Relaxed structures: Pm-3m Ca3PN(100) on P4/nmm BaHCl(001)

4 cells of Ca3PN(100) on 5 of BaHCl(001), with [010] along [120]; the film is strained by +4.0% and +4.0% in the plane and −1.1% along its normal. The learned potential PET-MAD placed the film on the substrate, for up to three pairs of terminations. DFT then relaxed up to 6 Å on each side of the interface, with the rest of the substrate held and the rest of the film rigid, and the same atoms of each slab alone.

The interface (30 Ba, 60 Ca, 30 Cl, 30 H, 20 N and 20 P atoms), relaxed in r2SCAN+rVV10:
190
Lattice="4.369 8.7381 0 -8.7381 4.369 0 0 0 57.6" pbc="T T F"
Cl -6.553 4.371 6.833
Cl -2.184 4.371 6.833
Cl 2.185 4.371 6.833
Cl -2.184 8.74 6.833
Cl 2.185 8.74 6.833
Ba -4.367 2.184 7.871
Ba 0.002 2.184 7.871
Ba -4.367 6.553 7.871
Ba 0.003 6.553 7.871
Ba -4.367 10.922 7.871
H -2.189 2.182 9.365
H -4.37 4.366 9.365
H -0.001 4.366 9.365
H -6.558 6.551 9.365
H -2.189 6.552 9.365
H 2.18 6.552 9.365
H -4.37 8.735 9.365
H -0.001 8.735 9.365
H 4.368 8.735 9.365
H -2.189 10.921 9.365
Ba -6.557 4.371 10.853
Ba -2.188 4.371 10.853
Ba 2.181 4.371 10.853
Ba -2.188 8.74 10.853
Ba 2.181 8.74 10.853
Cl -4.369 2.184 11.845
Cl 0 2.185 11.845
Cl -4.369 6.554 11.845
Cl 0 6.554 11.845
Cl -4.369 10.923 11.845
Cl -6.554 4.369 14.047
Cl -2.184 4.369 14.047
Cl 2.184 4.369 14.047
Cl -2.185 8.738 14.047
Cl 2.184 8.738 14.047
Ba -4.369 2.184 15.043
Ba 0 2.185 15.043
Ba -4.369 6.554 15.043
Ba 0 6.554 15.043
Ba -4.369 10.923 15.043
H 0 0 16.54
H -2.184 2.184 16.54
H -4.369 4.369 16.54
H 0 4.369 16.54
H -6.554 6.554 16.54
H -2.184 6.554 16.54
H 2.184 6.554 16.54
H -4.369 8.738 16.54
H 0 8.738 16.54
H -2.185 10.923 16.54
Ba -6.554 4.369 18.037
Ba -2.184 4.369 18.037
Ba 2.184 4.369 18.037
Ba -2.185 8.738 18.037
Ba 2.184 8.738 18.037
Cl -4.369 2.184 19.032
Cl 0 2.185 19.032
Cl -4.369 6.554 19.032
Cl 0 6.554 19.032
Cl -4.369 10.923 19.032
Cl -6.554 4.369 21.235
Cl -2.184 4.369 21.235
Cl 2.184 4.369 21.235
Cl -2.185 8.738 21.235
Cl 2.184 8.738 21.235
Ba -4.375 10.909 22.18
Ba -0.004 10.919 22.18
Ba -0.042 2.212 22.266
Ba 0.048 6.528 22.266
Ba -4.362 6.587 22.279
H -2.284 2.162 23.706
H -4.394 4.302 23.681
H -6.618 6.535 23.686
H -2.104 6.637 23.69
H -0.025 8.764 23.735
H -4.365 13.041 23.727
H 0.007 4.38 23.753
H 2.294 6.556 23.78
H -4.307 8.891 23.819
H -2.206 10.899 23.798
Ba -6.553 4.375 25.096
Ba -2.115 8.722 25.225
Ba 2.181 8.737 25.182
Ba -2.231 4.466 25.272
Ba -6.571 8.607 25.422
Cl -4.351 6.582 25.613
Cl -0.234 2.185 25.986
Cl 0.143 6.593 26.119
Cl -0.03 10.844 26.421
Cl -4.258 11.852 27.129
N -6.732 7.654 28.003
N -2.384 5.112 28.059
Ca -0.02 4.748 28.196
Ca -4.477 6.571 28.283
Ca -7.896 5.787 28.448
Ca -3.398 3.32 28.723
P -5.766 4.447 30.126
Ca -4.693 11.676 30.087
P -1.474 1.673 30.204
Ca -2.014 6.028 30.199
Ca -6.3 8.286 30.171
Ca -0.098 9.23 30.196
P 0.937 6.47 30.415
P -3.353 8.626 30.411
Ca -8.013 5.559 32.242
Ca -2.105 11.185 32.294
Ca -3.012 3.03 32.399
N -2.276 5.382 32.443
Ca -4.651 6.143 32.374
N -6.65 7.629 32.442
N -0.126 9.719 32.411
N -4.463 11.88 32.392
Ca 0.081 4.63 32.545
Ca 1.989 8.367 32.494
Ca -1.533 7.762 32.708
Ca -5.157 9.595 32.69
P -1.183 2.116 34.787
P -5.552 4.301 34.787
Ca -2.275 5.393 34.787
P 1.002 6.485 34.787
Ca -6.644 7.577 34.787
P -3.367 8.67 34.787
Ca -0.091 9.762 34.787
Ca -4.46 11.947 34.787
Ca -3.367 3.208 37.109
Ca -0.091 4.301 37.109
Ca -7.736 5.393 37.109
N -2.275 5.393 37.109
Ca -4.46 6.485 37.109
N -6.644 7.577 37.109
Ca -1.183 7.577 37.109
Ca 2.094 8.67 37.109
Ca -5.552 9.762 37.109
N -0.091 9.762 37.109
Ca -2.275 10.854 37.109
N -4.46 11.947 37.109
P -1.183 2.116 39.432
P -5.552 4.301 39.432
Ca -2.275 5.393 39.432
P 1.002 6.485 39.432
Ca -6.644 7.577 39.432
P -3.367 8.67 39.432
Ca -0.091 9.762 39.432
Ca -4.46 11.947 39.432
Ca -3.367 3.208 41.754
Ca -0.091 4.301 41.754
Ca -7.736 5.393 41.754
N -2.275 5.393 41.754
Ca -4.46 6.485 41.754
N -6.644 7.577 41.754
Ca -1.183 7.577 41.754
Ca 2.094 8.67 41.754
Ca -5.552 9.762 41.754
N -0.091 9.762 41.754
Ca -2.275 10.854 41.754
N -4.46 11.947 41.754
P -1.183 2.116 44.077
P -5.552 4.301 44.077
Ca -2.275 5.393 44.077
P 1.002 6.485 44.077
Ca -6.644 7.577 44.077
P -3.367 8.67 44.077
Ca -0.091 9.762 44.077
Ca -4.46 11.947 44.077
Ca -3.37 3.208 46.076
Ca -7.739 5.392 46.076
Ca -0.086 4.304 46.418
N -2.298 5.344 46.42
Ca -4.455 6.488 46.418
N -6.667 7.529 46.42
N -0.088 9.77 46.41
N -4.457 11.955 46.41
Ca -1.177 7.587 46.527
Ca 2.057 8.594 46.479
Ca -5.546 9.771 46.527
Ca -2.313 10.779 46.479
P -1.171 2.146 48.39
P -5.54 4.331 48.39
Ca -2.421 5.072 48.647
P 0.866 6.246 48.628
Ca -6.79 7.256 48.647
P -3.503 8.43 48.628
Ca 0.305 10.55 48.651
Ca -4.064 12.735 48.651
Ca -1.038 7.896 50.238
Ca -5.407 10.081 50.238
N -0.108 9.756 50.691
N -4.477 11.94 50.691
Ca 2.295 9.074 50.776
Ca -2.074 11.259 50.776

The strained slab of Pm-3m Ca3PN(100) alone (60 Ca, 20 N and 20 P atoms), relaxed in r2SCAN+rVV10:
100
Lattice="4.369 8.7381 0 -8.7381 4.369 0 0 0 35.84" pbc="T T F"
Ca 0.147 4.781 6.502
N -2.254 5.311 6.671
Ca -4.329 6.733 6.673
N -6.749 7.562 6.665
Ca -3.187 3.44 7.105
Ca -7.68 5.689 7.088
P -5.596 4.255 8.639
P -1.446 1.599 8.674
Ca -1.892 6.108 8.734
Ca -6.298 8.306 8.729
Ca -0.087 9.348 8.752
Ca -4.773 11.698 8.751
P 1.012 6.5 8.921
P -3.37 8.659 9.005
Ca -3.021 3.067 10.872
Ca -8.045 5.581 10.861
Ca -4.631 6.136 10.864
Ca -2.108 11.181 10.861
N -2.245 5.397 10.991
N -6.655 7.604 10.992
N -0.116 9.723 10.977
N -4.47 11.899 10.977
Ca 0.096 4.666 11.085
Ca 1.951 8.372 11.074
Ca -1.558 7.788 11.259
Ca -5.154 9.585 11.256
P -1.178 2.12 13.338
P -5.547 4.305 13.338
Ca -2.27 5.397 13.338
P 1.007 6.489 13.338
Ca -6.639 7.582 13.338
P -3.362 8.674 13.338
Ca -0.085 9.766 13.338
Ca -4.454 11.951 13.338
Ca -3.362 3.213 15.66
Ca -0.085 4.305 15.66
Ca -7.731 5.397 15.66
N -2.27 5.397 15.66
Ca -4.454 6.489 15.66
N -6.639 7.582 15.66
Ca -1.178 7.582 15.66
Ca 2.099 8.674 15.66
Ca -5.547 9.766 15.66
N -0.085 9.766 15.66
Ca -2.27 10.858 15.66
N -4.454 11.951 15.66
P -1.178 2.12 17.983
P -5.547 4.305 17.983
Ca -2.27 5.397 17.983
P 1.007 6.489 17.983
Ca -6.639 7.582 17.983
P -3.362 8.674 17.983
Ca -0.085 9.766 17.983
Ca -4.454 11.951 17.983
Ca -3.362 3.213 20.305
Ca -0.085 4.305 20.305
Ca -7.731 5.397 20.305
N -2.27 5.397 20.305
Ca -4.454 6.489 20.305
N -6.639 7.582 20.305
Ca -1.178 7.582 20.305
Ca 2.099 8.674 20.305
Ca -5.547 9.766 20.305
N -0.085 9.766 20.305
Ca -2.27 10.858 20.305
N -4.454 11.951 20.305
P -1.178 2.12 22.628
P -5.547 4.305 22.628
Ca -2.27 5.397 22.628
P 1.007 6.489 22.628
Ca -6.639 7.582 22.628
P -3.362 8.674 22.628
Ca -0.085 9.766 22.628
Ca -4.454 11.951 22.628
Ca -3.365 3.212 24.627
Ca -7.734 5.396 24.627
Ca -0.081 4.308 24.969
N -2.293 5.348 24.971
Ca -4.45 6.492 24.969
N -6.662 7.533 24.971
Ca 2.062 8.598 25.03
N -0.083 9.774 24.96
Ca -2.307 10.783 25.03
N -4.452 11.959 24.96
Ca -1.171 7.591 25.077
Ca -5.541 9.775 25.077
P -1.166 2.151 26.941
P -5.535 4.335 26.941
Ca -2.416 5.076 27.197
P 0.871 6.25 27.178
Ca -6.785 7.261 27.197
P -3.498 8.435 27.178
Ca 0.31 10.555 27.202
Ca -4.059 12.739 27.202
Ca -1.032 7.9 28.789
Ca -5.401 10.085 28.789
N -0.102 9.76 29.241
N -4.471 11.944 29.241
Ca 2.3 9.079 29.326
Ca -2.069 11.263 29.326

The interface (30 Ba, 60 Ca, 30 Cl, 30 H, 20 N and 20 P atoms), relaxed in r2SCAN+rVV10:
190
Lattice="4.369 8.7381 0 -8.7381 4.369 0 0 0 57.6" pbc="T T F"
Cl -6.553 4.371 6.577
Cl -2.184 4.371 6.577
Cl 2.185 4.371 6.577
Cl -2.184 8.74 6.577
Cl 2.185 8.74 6.577
Ba -4.367 2.184 7.615
Ba 0.002 2.184 7.615
Ba -4.367 6.553 7.615
Ba 0.003 6.553 7.615
Ba -4.367 10.922 7.615
H -2.189 2.182 9.109
H -4.37 4.366 9.109
H -0.001 4.366 9.109
H -6.558 6.551 9.109
H -2.189 6.552 9.109
H 2.18 6.552 9.109
H -4.37 8.735 9.109
H -0.001 8.735 9.109
H 4.368 8.735 9.109
H -2.189 10.921 9.109
Ba -6.557 4.371 10.597
Ba -2.188 4.371 10.597
Ba 2.181 4.371 10.597
Ba -2.188 8.74 10.597
Ba 2.181 8.74 10.597
Cl -4.369 2.184 11.589
Cl 0 2.185 11.589
Cl -4.369 6.554 11.589
Cl 0 6.554 11.589
Cl -4.369 10.923 11.589
Cl -6.554 4.369 13.791
Cl -2.184 4.369 13.791
Cl 2.184 4.369 13.791
Cl -2.185 8.738 13.791
Cl 2.184 8.738 13.791
Ba -4.369 2.184 14.787
Ba 0 2.185 14.787
Ba -4.369 6.554 14.787
Ba 0 6.554 14.787
Ba -4.369 10.923 14.787
H 0 0 16.284
H -2.184 2.184 16.284
H -4.369 4.369 16.284
H 0 4.369 16.284
H -6.554 6.554 16.284
H -2.184 6.554 16.284
H 2.184 6.554 16.284
H -4.369 8.738 16.284
H 0 8.738 16.284
H -2.185 10.923 16.284
Ba -6.554 4.369 17.781
Ba -2.184 4.369 17.781
Ba 2.184 4.369 17.781
Ba -2.185 8.738 17.781
Ba 2.184 8.738 17.781
Cl -4.369 2.184 18.777
Cl 0 2.185 18.777
Cl -4.369 6.554 18.777
Cl 0 6.554 18.777
Cl -4.369 10.923 18.777
Cl -6.554 4.369 20.979
Cl -2.184 4.369 20.979
Cl 2.184 4.369 20.979
Cl -2.185 8.738 20.979
Cl 2.184 8.738 20.979
Ba 0.019 6.562 21.918
Ba -4.377 10.986 21.914
Ba -4.346 6.52 21.976
Ba -0.01 2.155 22.052
Ba -0.022 10.908 22.061
H 0.008 4.452 23.397
H -6.503 6.528 23.408
H -4.323 8.824 23.368
H -2.21 2.084 23.467
H -4.412 4.371 23.466
H -2.093 6.544 23.457
H 2.207 6.649 23.523
H 0.076 8.617 23.52
H -2.308 10.94 23.454
H 4.314 8.665 23.598
Ba -6.489 8.774 24.725
Ba -2.166 8.779 24.816
Ba -2.231 4.268 24.93
Ba -6.606 4.374 25.155
Ba 2.192 8.753 25.186
Cl 0.046 2.33 25.516
Cl -4.265 6.681 25.594
Cl -0.137 10.814 25.643
Cl 0.178 6.202 26.409
Cl -4.396 10.733 26.462
Ca 0.305 3.746 27.994
Ca -3.977 5.856 28.117
P -2.511 3.339 28.33
P -6.854 5.393 28.338
Ca -3.766 11.68 29.383
Ca -0.549 1.646 30.004
Ca -4.991 3.818 30.016
N 0.662 4.121 30.204
N 2.761 8.312 30.214
Ca 0.662 9.636 30.156
N -3.744 6.379 30.273
N -1.686 10.507 30.254
Ca -1.673 4.986 30.491
Ca -6.069 7.144 30.475
Ca 1.677 6.229 30.605
Ca -2.687 8.418 30.746
P -0.547 7.134 32.531
Ca 3.066 8.365 32.507
Ca -1.795 10.886 32.523
P -2.726 2.984 32.614
Ca 0.475 3.907 32.586
Ca -3.888 5.974 32.591
P -4.926 9.489 32.613
P -7.048 5.174 32.723
Ca -0.535 1.827 34.878
Ca -4.904 4.011 34.878
N 0.557 4.011 34.878
Ca -1.627 5.104 34.878
N -3.812 6.196 34.878
Ca 1.65 6.196 34.878
Ca -5.996 7.288 34.878
Ca -2.719 8.38 34.878
N 2.742 8.38 34.878
Ca 0.557 9.473 34.878
N -1.627 10.565 34.878
Ca -3.812 11.657 34.878
P -2.719 2.919 37.2
Ca 0.557 4.011 37.2
P -7.088 5.104 37.2
Ca -3.812 6.196 37.2
P -0.535 7.288 37.2
Ca 2.742 8.38 37.2
P -4.904 9.473 37.2
Ca -1.627 10.565 37.2
Ca -0.535 1.827 39.523
Ca -4.904 4.011 39.523
N 0.557 4.011 39.523
Ca -1.627 5.104 39.523
N -3.812 6.196 39.523
Ca 1.65 6.196 39.523
Ca -5.996 7.288 39.523
Ca -2.719 8.38 39.523
N 2.742 8.38 39.523
Ca 0.557 9.473 39.523
N -1.627 10.565 39.523
Ca -3.812 11.657 39.523
P -2.719 2.919 41.845
Ca 0.557 4.011 41.845
P -7.088 5.104 41.845
Ca -3.812 6.196 41.845
P -0.535 7.288 41.845
Ca 2.742 8.38 41.845
P -4.904 9.473 41.845
Ca -1.627 10.565 41.845
Ca -0.535 1.827 44.167
Ca -4.904 4.011 44.167
N 0.557 4.011 44.167
Ca -1.627 5.104 44.167
N -3.812 6.196 44.167
Ca 1.65 6.196 44.167
Ca -5.996 7.288 44.167
Ca -2.719 8.38 44.167
N 2.742 8.38 44.167
Ca 0.557 9.473 44.167
N -1.627 10.565 44.167
Ca -3.812 11.657 44.167
P -0.521 7.325 46.329
P -4.889 9.51 46.329
P -2.776 2.803 46.422
P -7.145 4.988 46.422
Ca 0.657 4.206 46.501
Ca -3.712 6.39 46.501
Ca 2.681 8.257 46.468
Ca -1.688 10.442 46.468
Ca -0.508 1.88 48.335
Ca -4.878 4.065 48.335
Ca 0.51 9.374 48.605
Ca -3.859 11.559 48.605
N 0.53 3.954 48.766
N -3.839 6.138 48.766
N 2.826 8.543 48.861
N -1.543 10.728 48.861
Ca 1.58 6.044 48.958
Ca -2.789 8.229 48.958
Ca -1.543 5.261 49.253
Ca -5.912 7.445 49.253
P -0.365 7.627 50.631
P -4.734 9.812 50.631
Ca 2.517 7.938 51.051
Ca -1.852 10.122 51.051

The strained slab of Pm-3m Ca3PN(100) alone (60 Ca, 20 N and 20 P atoms), relaxed in r2SCAN+rVV10:
100
Lattice="4.369 8.7381 0 -8.7381 4.369 0 0 0 38.4" pbc="T T F"
Ca 0.342 3.579 7.647
Ca -4.027 5.763 7.647
P -2.537 3.282 8.056
P -6.906 5.466 8.056
Ca 0.662 9.68 9.54
Ca -3.707 11.864 9.54
Ca -0.596 1.703 9.726
Ca -4.965 3.887 9.726
N 0.637 4.169 9.837
N -3.732 6.354 9.837
N 2.723 8.342 9.955
N -1.646 10.527 9.955
Ca -1.678 4.999 10.115
Ca -6.047 7.184 10.115
Ca 1.682 6.259 10.341
Ca -2.687 8.444 10.341
Ca 2.846 8.583 12.222
Ca -1.523 10.768 12.222
P -2.701 2.957 12.342
Ca 0.507 3.907 12.254
P -7.07 5.141 12.342
Ca -3.862 6.092 12.254
P -0.591 7.178 12.257
P -4.96 9.363 12.257
Ca -0.529 1.838 14.555
Ca -4.898 4.023 14.555
N 0.563 4.023 14.555
Ca -1.621 5.115 14.555
N -3.806 6.207 14.555
Ca 1.656 6.207 14.555
Ca -5.99 7.3 14.555
Ca -2.713 8.392 14.555
N 2.748 8.392 14.555
Ca 0.563 9.484 14.555
N -1.621 10.576 14.555
Ca -3.806 11.669 14.555
P -2.713 2.931 16.878
Ca 0.563 4.023 16.878
P -7.082 5.115 16.878
Ca -3.806 6.207 16.878
P -0.529 7.3 16.878
Ca 2.748 8.392 16.878
P -4.898 9.484 16.878
Ca -1.621 10.576 16.878
Ca -0.529 1.838 19.2
Ca -4.898 4.023 19.2
N 0.563 4.023 19.2
Ca -1.621 5.115 19.2
N -3.806 6.207 19.2
Ca 1.656 6.207 19.2
Ca -5.99 7.3 19.2
Ca -2.713 8.392 19.2
N 2.748 8.392 19.2
Ca 0.563 9.484 19.2
N -1.621 10.576 19.2
Ca -3.806 11.669 19.2
P -2.713 2.931 21.523
Ca 0.563 4.023 21.523
P -7.082 5.115 21.523
Ca -3.806 6.207 21.523
P -0.529 7.3 21.523
Ca 2.748 8.392 21.523
P -4.898 9.484 21.523
Ca -1.621 10.576 21.523
Ca -0.529 1.838 23.845
Ca -4.898 4.023 23.845
N 0.563 4.023 23.845
Ca -1.621 5.115 23.845
N -3.806 6.207 23.845
Ca 1.656 6.207 23.845
Ca -5.99 7.3 23.845
Ca -2.713 8.392 23.845
N 2.748 8.392 23.845
Ca 0.563 9.484 23.845
N -1.621 10.576 23.845
Ca -3.806 11.669 23.845
P -0.515 7.337 26.006
P -4.884 9.521 26.006
P -2.77 2.815 26.099
P -7.139 4.999 26.099
Ca 2.687 8.269 26.145
Ca -1.682 10.453 26.145
Ca 0.663 4.217 26.178
Ca -3.706 6.402 26.178
Ca -0.502 1.892 28.012
Ca -4.872 4.076 28.012
Ca 0.516 9.386 28.282
Ca -3.853 11.57 28.282
N 0.536 3.965 28.443
N -3.833 6.15 28.443
N 2.832 8.555 28.539
N -1.537 10.739 28.539
Ca 1.586 6.056 28.635
Ca -2.783 8.24 28.635
Ca -1.537 5.272 28.93
Ca -5.906 7.457 28.93
P -0.359 7.639 30.309
P -4.729 9.823 30.309
Ca 2.523 7.949 30.728
Ca -1.846 10.134 30.728
